Relaxed structures from a DFT study of the aqueous equilibrium [Si(C6H6O7)(OH)3]⁻ ⇌ [Si(C6H5O7)(OH)3]²⁻ + H⁺; ligand, in any protonation state: citrate

They can include metastable forms and fragments. Learned potentials proposed many of the starting structures.

A dissolved species (6 C, 8 H, 10 O and 1 Si atoms, charge -2, singlet), relaxed in B3LYP-D4 in a continuum of water:
25
pbc="F F F"
Si -0.854 -0.667 -2.049
O -0.781 -0.245 -0.459
C 0.3 -0.067 0.457
C -0.232 0.841 1.583
C -1.523 0.393 2.245
O -1.487 -0.734 2.937
O -2.554 1.049 2.185
C 1.55 0.583 -0.193
C 1.416 2.072 -0.544
O 1.963 2.908 0.213
O 0.758 2.386 -1.588
C 0.764 -1.482 0.956
O 1.155 -2.299 0.087
O 0.742 -1.719 2.198
H 0.542 0.943 2.358
H -0.428 1.834 1.163
H 2.384 0.471 0.513
H 1.808 0.013 -1.098
O 0.033 -2.021 -2.287
O -2.424 -0.948 -2.429
O -0.384 0.567 -2.988
H -0.577 -1.171 2.808
H 0.559 -2.246 -1.47
H -2.823 -1.775 -2.12
H 0.093 1.311 -2.478

A dissolved species (6 C, 8 H, 10 O and 1 Si atoms, charge -2, singlet), relaxed in B3LYP-D4 in a continuum of water:
25
pbc="F F F"
Si 1.749 -0.616 0.933
O 0.425 -0.606 -0.134
C -0.479 0.496 -0.214
C -0.487 1.014 -1.668
C -0.746 -0.04 -2.728
O -0.216 -1.242 -2.525
O -1.365 0.192 -3.754
C -1.879 0.056 0.229
C -1.941 -0.561 1.634
O -2.694 -1.556 1.8
O -1.254 -0.013 2.547
C 0.095 1.597 0.693
O 1.195 1.245 1.255
O -0.445 2.701 0.805
H -1.226 1.815 -1.787
H 0.507 1.435 -1.902
H -2.286 -0.658 -0.501
H -2.538 0.94 0.223
O 2.224 -2.201 0.527
O 1.357 -0.978 2.505
O 3.238 0.044 0.549
H 0.201 -1.259 -1.613
H 2.782 -2.262 -0.26
H 0.512 -0.553 2.767
H 3.272 1.008 0.618

A dissolved species (6 C, 8 H, 10 O and 1 Si atoms, charge -2, singlet), relaxed in B3LYP-D4 in a continuum of water:
25
pbc="F F F"
Si -1.222 1.677 0.282
O -0.708 0.306 -0.477
C 0.309 -0.641 -0.136
C 0.21 -1.165 1.311
C -1.054 -1.906 1.77
O -0.923 -3.061 2.241
O -2.168 -1.287 1.721
C 1.707 0.016 -0.296
C 1.772 1.027 -1.443
O 1.658 0.578 -2.629
O 1.912 2.244 -1.169
C 0.078 -1.791 -1.16
O 0.53 -1.62 -2.379
O -0.538 -2.8 -0.852
H 0.336 -0.297 1.978
H 1.077 -1.818 1.477
H 2.459 -0.77 -0.462
H 1.962 0.529 0.639
O -2.051 2.547 -0.834
O -2.146 1.27 1.55
O 0.029 2.601 0.773
H -2.195 0.256 1.667
H 1.041 -0.708 -2.533
H -2.873 2.177 -1.191
H 0.799 2.636 0.153

A dissolved species (6 C, 8 H, 10 O and 1 Si atoms, charge -2, singlet), relaxed in B3LYP-D4 in a continuum of water:
25
pbc="F F F"
Si -0.52 0.553 -1.553
O -0.567 -0.628 -0.302
C -0.019 -0.161 0.909
C -1.132 0.632 1.62
C -1.84 1.647 0.718
O -1.598 1.668 -0.564
O -2.649 2.432 1.223
C 0.527 -1.332 1.709
C 1.631 -2.132 0.993
O 2.056 -3.153 1.593
O 2.068 -1.735 -0.131
C 1.093 0.843 0.551
O 0.954 1.289 -0.657
O 1.955 1.224 1.341
H -0.766 1.164 2.511
H -1.904 -0.078 1.96
H -0.299 -2.022 1.945
H 0.932 -0.985 2.672
O 0.888 -0.706 -2.321
O -0.244 1.663 -2.804
O -1.761 -0.186 -2.45
H -2.164 -0.922 -1.973
H 1.568 -0.274 -2.862
H 0.439 2.314 -2.598
H 1.353 -1.113 -1.53

A dissolved species (6 C, 8 H, 10 O and 1 Si atoms, charge -2, singlet), relaxed in B3LYP-D4 in a continuum of water:
25
pbc="F F F"
Si 1.216 1.735 0.564
O 0.896 0.174 0.112
C -0.227 -0.723 0.143
C 0.223 -1.977 -0.641
C 0.657 -1.748 -2.074
O 0.348 -2.489 -2.992
O 1.461 -0.711 -2.301
C -1.469 -0.094 -0.539
C -2.233 0.966 0.274
O -2.017 2.193 0.013
O -3.048 0.566 1.139
C -0.574 -1.171 1.604
O -0.142 -0.477 2.568
O -1.278 -2.198 1.714
H 1.093 -2.414 -0.121
H -0.578 -2.722 -0.644
H -1.147 0.333 -1.499
H -2.172 -0.913 -0.744
O 2.806 1.988 0.276
O 0.811 1.885 2.132
O 0.472 2.803 -0.407
H 1.54 -0.193 -1.46
H 0.434 1.004 2.449
H 3.454 1.511 0.816
H -0.525 2.672 -0.381

A dissolved species (6 C, 8 H, 10 O and 1 Si atoms, charge -2, singlet), relaxed in B3LYP-D4 in a continuum of water:
25
pbc="F F F"
Si -0.547 0.53 -1.483
O -0.589 -0.661 -0.251
C -0.015 -0.213 0.955
C -1.106 0.586 1.694
C -1.816 1.619 0.814
O -1.588 1.656 -0.47
O -2.611 2.405 1.339
C 0.529 -1.399 1.733
C 1.611 -2.206 0.992
O 2.034 -1.804 -0.136
O 2.033 -3.238 1.574
C 1.105 0.78 0.591
O 0.953 1.239 -0.61
O 1.984 1.143 1.372
H -0.719 1.105 2.584
H -1.881 -0.118 2.039
H -0.301 -2.081 1.976
H 0.954 -1.068 2.693
O 0.833 -0.733 -2.296
O -0.275 1.654 -2.732
O -1.822 -0.227 -2.315
H -2.001 0.182 -3.172
H 1.512 -0.296 -2.835
H 0.416 2.3 -2.538
H 1.304 -1.158 -1.518

A dissolved species with 12 outer waters (6 C, 32 H, 22 O and 1 Si atoms, charge -2, singlet), relaxed in B3LYP-D4 in a continuum of water:
61
pbc="F F F"
Si 1.09 -0.331 0.503
O -0.04 -0.439 -0.742
C -0.743 0.695 -1.195
C -0.339 1.007 -2.655
C -0.917 0.028 -3.656
O -0.371 -1.169 -3.767
O -1.885 0.314 -4.352
C -2.264 0.462 -1.046
C -2.655 0.252 0.416
O -2.832 -0.933 0.83
O -2.741 1.275 1.148
C -0.294 1.861 -0.29
O 0.465 1.464 0.661
O -0.627 3.041 -0.469
H -0.706 2.004 -2.925
H 0.759 0.999 -2.712
H -2.536 -0.42 -1.64
H -2.796 1.337 -1.442
O 1.586 -1.946 0.131
O 0.608 -0.647 2.059
O 2.627 0.292 0.306
H 0.458 -1.365 -3.21
H 2.381 -2.245 0.594
H 0.045 0.022 2.518
H 2.751 1.258 0.474
O 2.175 -2.15 3.717
H 3.013 -1.666 3.762
H 1.606 -1.599 3.126
O 0.958 4.423 1.449
H 0.725 3.985 2.301
H 0.341 4.028 0.794
O -2.684 -1.386 3.531
H -3.577 -1.34 3.904
H -2.803 -1.218 2.56
O 1.017 -4.698 -2.805
H 0.603 -4.566 -1.91
H 1.695 -5.377 -2.674
O 3.754 -0.051 -2.237
H 3.403 0.089 -1.329
H 3.194 -0.777 -2.575
O -2.58 3.971 -2.208
H -1.879 3.609 -1.619
H -2.359 4.909 -2.302
O -0.055 -4.101 -0.378
H 0.493 -3.315 -0.143
H -0.967 -3.745 -0.51
O 3.182 2.964 0.676
H 3.875 3.103 1.339
H 2.416 3.512 0.984
O -2.583 -3.075 -0.772
H -3.276 -3.686 -0.482
H -2.687 -2.271 -0.192
O 1.764 -2.055 -2.609
H 1.634 -3.011 -2.82
H 1.713 -2.026 -1.621
O -1.189 0.975 3.342
H -1.767 1.184 2.564
H -1.653 0.209 3.742
O 0.399 3.161 3.883
H -0.169 2.364 3.76
H 1.241 2.814 4.213

A dissolved species (6 C, 9 H, 10 O and 1 Si atoms, charge -1, singlet), relaxed in B3LYP-D4 in a continuum of water:
26
pbc="F F F"
Si 2.021 0.813 0.799
O 0.922 0.519 -0.439
C -0.413 0.107 -0.238
C -0.638 -1.214 -1.002
C 0.347 -2.278 -0.587
O 0.466 -2.683 0.556
O 1.083 -2.744 -1.596
C -1.336 1.221 -0.79
C -2.819 0.934 -0.967
O -3.458 0.275 -0.016
O -3.429 1.338 -1.948
C -0.606 -0.057 1.284
O -1.721 -0.349 1.761
O 0.442 0.175 1.96
H -0.556 -1.014 -2.078
H -1.645 -1.606 -0.794
H -0.944 1.512 -1.772
H -1.258 2.102 -0.13
O 3.299 1.27 -0.203
O 2.87 -0.439 1.483
O 1.879 2.247 1.633
H 1.687 -3.438 -1.269
H -2.835 -0.021 0.734
H 3.114 2.023 -0.779
H 2.368 -0.97 2.116
H 1.161 2.276 2.282

A dissolved species (6 C, 7 H, 9 O and 1 Si atoms, charge -1, singlet), relaxed in B3LYP-D4 in a continuum of water:
23
pbc="F F F"
Si -1.265 -1.679 0.436
O -0.697 -0.171 0.685
C 0.409 0.382 -0.051
C 1.571 -0.632 -0.088
C 1.223 -2.025 -0.565
O 0.059 -2.54 -0.126
O 1.969 -2.709 -1.233
C 0.882 1.636 0.694
C -0.182 2.68 0.986
O -0.762 3.257 -0.053
O -0.478 3.012 2.125
C -0.082 0.62 -1.518
O -0.024 1.786 -2.002
O -0.504 -0.4 -2.105
H 2.391 -0.246 -0.706
H 1.953 -0.755 0.941
H 1.68 2.111 0.104
H 1.307 1.327 1.657
O -2.506 -1.831 -0.599
O -1.724 -2.26 1.874
H -0.444 2.809 -0.91
H -2.326 -1.475 -1.487
H -2.449 -2.9 1.944

A dissolved species (6 C, 9 H, 10 O and 1 Si atoms, charge -1, singlet), relaxed in B3LYP-D4 in a continuum of water:
26
pbc="F F F"
Si 1.499 0.479 0.693
O 0.361 0.018 -0.541
C -0.895 -0.361 -0.003
C -1.674 0.917 0.358
C -0.882 1.93 1.176
O 0.4 1.753 1.347
O -1.457 2.909 1.654
C -1.642 -1.25 -1.002
C -1.731 -0.699 -2.415
O -0.69 -0.004 -2.858
O -2.682 -0.919 -3.147
C -0.564 -1.12 1.296
O 0.616 -0.798 1.729
O -1.334 -1.891 1.857
H -1.97 1.432 -0.571
H -2.599 0.68 0.902
H -1.109 -2.212 -1.089
H -2.657 -1.463 -0.647
O 2.572 -1.169 0.027
O 2.325 1.47 -0.407
O 2.664 0.63 1.911
H 3.534 -1.035 0.043
H 2.348 -1.408 -0.888
H -0.035 0.118 -2.106
H 3.142 1.838 -0.046
H 2.461 0.154 2.727

A dissolved species (6 C, 9 H, 10 O and 1 Si atoms, charge -1, singlet), relaxed in B3LYP-D4 in a continuum of water:
26
pbc="F F F"
Si -1.031 -0.143 2.055
O -0.867 0.517 0.519
C 0.235 0.303 -0.335
C -0.273 -0.353 -1.64
C -1.045 -1.617 -1.351
O -0.536 -2.635 -0.916
O -2.35 -1.513 -1.6
C 0.873 1.683 -0.627
C 1.907 1.805 -1.737
O 2.836 0.872 -1.847
O 1.915 2.768 -2.491
C 1.219 -0.614 0.421
O 0.794 -1.002 1.549
O 2.335 -0.894 -0.066
H -0.908 0.37 -2.167
H 0.577 -0.621 -2.283
H 1.353 2.049 0.296
H 0.057 2.374 -0.87
O -2.538 0.53 2.39
O -0.186 0.575 3.295
O -1.565 -1.703 2.234
H -2.795 -2.355 -1.381
H 2.706 0.117 -1.174
H -2.573 1.495 2.353
H 0.761 0.379 3.317
H -0.902 -2.383 2.055

A dissolved species with 12 outer waters (6 C, 33 H, 22 O and 1 Si atoms, charge -1, singlet), relaxed in B3LYP-D4 in a continuum of water:
62
pbc="F F F"
Si 0.335 -0.616 1.588
O 0.062 0.06 0.056
C 0.971 -0.062 -1.018
C 0.219 -0.595 -2.258
C -0.477 -1.896 -1.939
O 0.154 -2.935 -1.749
O -1.783 -1.817 -1.854
C 1.564 1.341 -1.293
C 2.38 1.561 -2.554
O 3.267 0.656 -2.913
O 2.262 2.587 -3.218
C 2.061 -1.038 -0.54
O 1.862 -1.497 0.621
O 3.06 -1.289 -1.25
H -0.505 0.165 -2.576
H 0.931 -0.779 -3.074
H 2.209 1.626 -0.445
H 0.725 2.048 -1.315
O -1.011 0.131 2.305
O 1.478 0.12 2.536
O -0.207 -2.139 1.944
H -2.196 -2.697 -1.525
H 3.256 -0.16 -2.307
H -1.032 1.105 2.247
H 2.44 -0.04 2.372
H 0.215 -2.916 1.505
O 5.161 -1.877 0.457
H 5.99 -1.588 0.046
H 4.472 -1.745 -0.235
O -4.043 2.2 3.016
H -3.99 1.953 3.952
H -3.986 1.346 2.525
O -3.548 -0.083 1.474
H -2.615 -0.08 1.82
H -3.438 0.371 0.615
O -2.871 -2.831 1.616
H -1.927 -2.594 1.779
H -3.303 -1.959 1.496
O -2.048 2.593 -3.016
H -2.823 3.122 -3.257
H -1.295 3.235 -2.991
O 4.182 -0.057 2.285
H 4.583 -0.243 3.147
H 4.575 -0.722 1.667
O 1.136 2.937 2.506
H 0.184 3.005 2.284
H 1.297 1.971 2.558
O 0.107 4.272 -2.836
H 0.154 4.946 -3.531
H 0.904 3.707 -2.97
O -2.244 1.528 -0.484
H -1.44 0.975 -0.371
H -2.187 1.903 -1.395
O 0.586 -4.372 0.585
H -0.101 -5.037 0.747
H 0.364 -3.988 -0.29
O -1.608 2.947 1.803
H -2.422 2.813 2.337
H -1.845 2.58 0.918
O -2.924 -3.891 -0.845
H -2.913 -3.578 0.105
H -2.367 -4.685 -0.863

A dissolved species (6 C, 8 H, 10 O and 1 Si atoms, charge -2, singlet), relaxed in B3LYP-D4 in a continuum of water:
25
pbc="F F F"
Si -2.059 -0.533 -1.059
O -0.984 -0.071 0.165
C 0.409 -0.058 -0.07
C 0.925 1.4 -0.016
C 0.743 2.064 1.337
O -0.156 2.872 1.551
O 1.599 1.74 2.281
C 1.054 -1.041 0.937
C 2.583 -1.066 1
O 3.199 -2.075 0.601
O 3.16 -0.035 1.5
C 0.613 -0.574 -1.506
O -0.504 -0.88 -2.073
O 1.724 -0.674 -2.028
H 1.988 1.417 -0.289
H 0.364 1.983 -0.758
H 0.675 -0.771 1.935
H 0.684 -2.048 0.702
O -3.438 -0.276 -0.056
O -2.435 0.602 -2.239
O -2.462 -2.13 -1.36
H 2.289 1.001 1.96
H -3.392 0.516 0.496
H -3.291 1.025 -2.082
H -3.29 -2.388 -0.929

A dissolved species (6 C, 8 H, 10 O and 1 Si atoms, charge -2, singlet), relaxed in B3LYP-D4 in a continuum of water:
25
pbc="F F F"
Si 0.465 -0.586 2.254
O 0.413 0.347 0.843
C -0.27 -0.121 -0.302
C 0.755 -0.427 -1.42
C 1.536 0.79 -1.88
O 2.693 0.996 -1.522
O 0.922 1.622 -2.691
C -1.356 0.927 -0.65
C -2.106 0.735 -1.971
O -1.442 0.936 -3.05
O -3.315 0.428 -1.952
C -0.934 -1.451 0.1
O -0.688 -1.761 1.327
O -1.612 -2.121 -0.678
H 1.47 -1.162 -1.029
H 0.233 -0.871 -2.278
H -2.077 0.947 0.177
H -0.855 1.906 -0.681
O 1.446 0.567 3.079
O 1.549 -1.868 2.3
O -0.732 -0.54 3.425
H -0.083 1.334 -2.875
H 2.141 0.963 2.538
H 2.359 -1.647 2.782
H -0.511 0.057 4.154

A dissolved species (6 C, 8 H, 10 O and 1 Si atoms, charge -2, singlet), relaxed in B3LYP-D4 in a continuum of water:
25
pbc="F F F"
Si -0.086 0.494 -2.18
O 0.204 -0.267 -0.757
C 0.602 0.125 0.551
C -0.413 1.137 1.141
C -1.878 0.732 0.984
O -2.584 1.347 0.139
O -2.318 -0.211 1.711
C 0.758 -1.187 1.386
C 0.016 -2.383 0.818
O -1.298 -2.431 0.95
O 0.603 -3.31 0.273
C 1.992 0.845 0.566
O 2.546 1.133 -0.531
O 2.458 1.098 1.701
H -0.26 2.109 0.652
H -0.194 1.256 2.21
H 1.814 -1.477 1.413
H 0.43 -1.014 2.42
O 1.33 0.935 -2.863
O -1.06 1.785 -1.995
O -0.863 -0.571 -3.155
H -1.685 -1.579 1.343
H 1.973 1.065 -2.112
H -1.702 1.739 -1.232
H -0.387 -1.368 -3.432

A dissolved species (6 C, 8 H, 10 O and 1 Si atoms, charge -2, singlet), relaxed in B3LYP-D4 in a continuum of water:
25
pbc="F F F"
Si 0.424 -1.418 1.959
O 0.817 -0.681 0.551
C 0.067 -0.207 -0.568
C 1.028 0.711 -1.349
C 1.489 1.928 -0.568
O 2.598 1.994 -0.046
O 0.646 2.937 -0.478
C -1.222 0.488 -0.054
C -2.027 1.238 -1.12
O -3.095 0.747 -1.537
O -1.553 2.359 -1.518
C -0.373 -1.399 -1.491
O -0.511 -1.159 -2.709
O -0.61 -2.512 -0.936
H 1.915 0.12 -1.61
H 0.546 1.04 -2.276
H -0.931 1.2 0.731
H -1.866 -0.274 0.403
O -0.252 -0.434 3.078
O 1.836 -1.932 2.613
O -0.656 -2.596 1.662
H -0.282 2.727 -0.934
H 0.3 0.251 3.484
H 2.448 -2.432 2.052
H -0.737 -2.697 0.662

A dissolved species with 12 outer waters (6 C, 32 H, 22 O and 1 Si atoms, charge -2, singlet), relaxed in B3LYP-D4 in a continuum of water:
61
pbc="F F F"
Si 1.013 -0.562 2.103
O 0.728 0.54 0.843
C 0.244 0.081 -0.403
C 1.375 0.187 -1.453
C 1.8 1.615 -1.713
O 2.791 2.116 -1.178
O 1.066 2.324 -2.537
C -1.047 0.873 -0.72
C -1.672 0.612 -2.085
O -1.045 1.046 -3.106
O -2.773 0.011 -2.145
C -0.104 -1.405 -0.208
O 0.086 -1.794 1.001
O -0.527 -2.109 -1.127
H 2.243 -0.366 -1.074
H 1.045 -0.275 -2.392
H -1.773 0.651 0.071
H -0.805 1.943 -0.659
O 1.763 0.636 3.078
O 2.318 -1.59 1.957
O -0.174 -0.899 3.239
H 0.213 1.81 -2.835
H 2.461 1.126 2.595
H 3.184 -1.244 2.278
H -0.056 -0.414 4.07
O -2.78 -0.321 2.449
H -1.867 -0.576 2.72
H -3.342 -0.582 3.193
O -3.983 -4.643 -2.696
H -4.094 -5.588 -2.515
H -3.547 -4.283 -1.883
O -3.823 -1.227 -4.34
H -4.757 -0.974 -4.382
H -3.468 -0.758 -3.543
O 4.823 -0.574 2.465
H 4.587 0.309 2.1
H 5.053 -0.409 3.392
O 0.404 2.617 4.293
H 1.032 3.113 4.837
H 0.925 1.854 3.924
O 2.834 -3.147 -0.244
H 2.637 -2.591 0.549
H 3.796 -3.258 -0.228
O 0.216 3.227 1.551
H 0.262 3.194 2.531
H 0.405 2.302 1.281
O -1.907 0.393 -5.667
H -1.57 0.669 -4.784
H -2.645 -0.205 -5.427
O 3.768 1.764 1.427
H 4.091 2.659 1.611
H 3.423 1.798 0.507
O 2.159 4.618 0.137
H 2.481 3.896 -0.434
H 1.476 4.175 0.693
O -3.947 -1.171 0.058
H -3.494 -0.855 0.873
H -3.517 -0.692 -0.69
O -2.792 -3.608 -0.449
H -3.286 -2.779 -0.223
H -1.906 -3.263 -0.689
